Relaxed crystal structures

LiInSi2O6 (C2/c), relaxed in r2SCAN+rVV10:
{"group": "C2/c", "cell": {"a": 9.762, "b": 9.062, "c": 5.376, "beta": 110.35}, "sites": [["Li", "4e", 0, 0.2429, 0.25], ["In", "4e", 0, 0.8923, 0.25], ["Si", "8f", 0.3028, 0.085, 0.28], ["O", "8f", 0.1232, 0.083, 0.1643], ["O", "8f", 0.3729, 0.244, 0.3715], ["O", "8f", 0.3549, 0.022, 0.0415]]}

LiIn2SbO6 (Pmn21), relaxed in r2SCAN+rVV10:
{"group": "Pmn2_1", "cell": {"a": 8.915, "b": 5.345, "c": 5.08}, "sites": [["Li", "2a", 0, 0.363, 0.385], ["In", "4b", 0.1984, 0.2459, -0.0641], ["Sb", "2a", 0, 0.7513, -0.0538], ["O", "2a", 0, 0.0686, 0.1449], ["O", "2a", 0, 0.435, 0.7433], ["O", "4b", 0.1503, 0.5758, 0.1786], ["O", "4b", 0.1618, 0.9025, 0.7325]]}

NaLiV2O6 (C2/c), relaxed in r2SCAN+rVV10:
{"group": "C2/c", "cell": {"a": 10.088, "b": 8.918, "c": 5.753, "beta": 109.54}, "sites": [["Na", "4e", 0, 0.2908, 0.25], ["Li", "4e", 0, 0.9154, 0.25], ["V", "8f", 0.2879, 0.0937, 0.2431], ["O", "8f", 0.1146, 0.0947, 0.1431], ["O", "8f", 0.3495, 0.2649, 0.2995], ["O", "8f", 0.3581, 0.0032, 0.0314]]}

NaLiNb2O6 (R3), relaxed in r2SCAN+rVV10:
{"group": "R3", "cell": {"a": 5.315, "c": 13.821}, "sites": [["Li", "3a", 0, 0, 0.283], ["Na", "3a", 0, 0, 0.7632], ["Nb", "3a", 0, 0, -0.0037], ["Nb", "3a", 0, 0, 0.4998], ["O", "9b", 0.0879, 0.3439, 0.0618], ["O", "9b", 0.663, 0.9441, 0.564]]}

LiAcTi2O6 (R3), relaxed in r2SCAN:
{"group": "R3", "cell": {"a": 5.486, "c": 13.696}, "sites": [["Li", "3a", 0, 0, 0.295], ["Ac", "3a", 0, 0, 0.747], ["Ti", "3a", 0, 0, -0.0048], ["Ti", "3a", 0, 0, 0.5003], ["O", "9b", 0.1382, 0.3405, 0.0641], ["O", "9b", 0.667, 0.8835, 0.5684]]}

LiAcTi2O6 (Pmm2), relaxed in r2SCAN+rVV10:
{"group": "Pmm2", "cell": {"a": 3.906, "b": 7.815, "c": 3.948}, "sites": [["Ac", "1a", 0, 0, 0], ["Li", "1b", 0, 0.5, 0.3294], ["Ti", "2h", 0.5, 0.2612, 0.5173], ["O", "1c", 0.5, 0, 0.476], ["O", "1d", 0.5, 0.5, 0.4571], ["O", "2g", 0, 0.2463, 0.4719], ["O", "2h", 0.5, 0.2315, 0.9742]]}

HgAsO3 (P-31m), relaxed in r2SCAN+rVV10:
{"group": "P-31m", "cell": {"a": 4.847, "c": 7.645}, "sites": [["Hg", "2e", 0, 0, 0.1666], ["As", "2d", "1/3", "2/3", 0.5], ["O", "6k", 0.3778, 0, 0.3659]]}

LiHgAs2O6 (R-3), relaxed in r2SCAN+rVV10:
{"group": "R-3", "cell": {"a": 4.825, "c": 37.099}, "sites": [["Hg", "6c", 0, 0, 0.0343], ["Li", "6c", 0, 0, 0.1536], ["As", "6c", 0, 0, 0.4378], ["As", "6c", 0, 0, 0.231], ["O", "18f", 0.3757, -0.0029, 0.0757], ["O", "18f", 0.6306, 0.0055, 0.1311]]}

LiHgTa2O6 (R-3), relaxed in r2SCAN+rVV10:
{"group": "R-3", "cell": {"a": 5.24, "c": 36.707}, "sites": [["Hg", "6c", 0, 0, 0.0348], ["Li", "6c", 0, 0, 0.1553], ["Ta", "6c", 0, 0, 0.4417], ["Ta", "6c", 0, 0, 0.2364], ["O", "18f", 0.3665, -0.0106, 0.073], ["O", "18f", 0.6344, 0.0122, 0.1325]]}

LiSbSi2O6 (C2/c), relaxed in r2SCAN:
{"group": "C2/c", "cell": {"a": 10.695, "b": 9.476, "c": 5.333, "beta": 109.82}, "sites": [["Li", "4e", 0, 0.3053, 0.25], ["Sb", "4e", 0, 0.8265, 0.25], ["Si", "8f", 0.2605, 0.098, 0.2635], ["O", "8f", 0.1361, 0.2037, 0.1505], ["O", "8f", 0.4036, 0.1778, 0.3714], ["O", "8f", 0.2548, -0.0113, 0.0234]]}

LiGe2SbO6 (C2/c), relaxed in r2SCAN+rVV10:
{"group": "C2/c", "cell": {"a": 10.452, "b": 8.86, "c": 5.46, "beta": 105.7}, "sites": [["Li", "4e", 0, 0.4024, 0.25], ["Sb", "4e", 0, 0.7765, 0.25], ["Ge", "8f", 0.2222, 0.0996, 0.252], ["O", "8f", 0.1346, 0.262, 0.1323], ["O", "8f", 0.3966, 0.1082, 0.3581], ["O", "8f", 0.1692, -0.0434, 0.0189]]}

LiSbSi2O6 (C2/c), relaxed in r2SCAN+rVV10:
{"group": "C2/c", "cell": {"a": 10.128, "b": 8.942, "c": 5.252, "beta": 106.5}, "sites": [["Li", "4e", 0, 0.8952, 0.25], ["Sb", "4e", 0, 0.2782, 0.25], ["Si", "8f", 0.2762, 0.0952, 0.24], ["O", "8f", 0.1083, 0.1117, 0.1469], ["O", "8f", 0.3627, 0.2454, 0.3422], ["O", "8f", 0.3182, 0.0263, 0.9853]]}

LiSbSi2O6 (Pbcn), relaxed in r2SCAN:
{"group": "Pbcn", "cell": {"a": 10.071, "b": 9.505, "c": 5.334}, "sites": [["Li", "4c", 0, 0.2001, 0.75], ["Sb", "4c", 0, 0.3281, 0.25], ["Si", "8d", 0.2377, 0.0977, 0.0831], ["O", "8d", 0.0966, 0.1805, 0.0614], ["O", "8d", 0.3644, 0.2002, 0.0596], ["O", "8d", 0.2411, 1.0102, 0.3449]]}
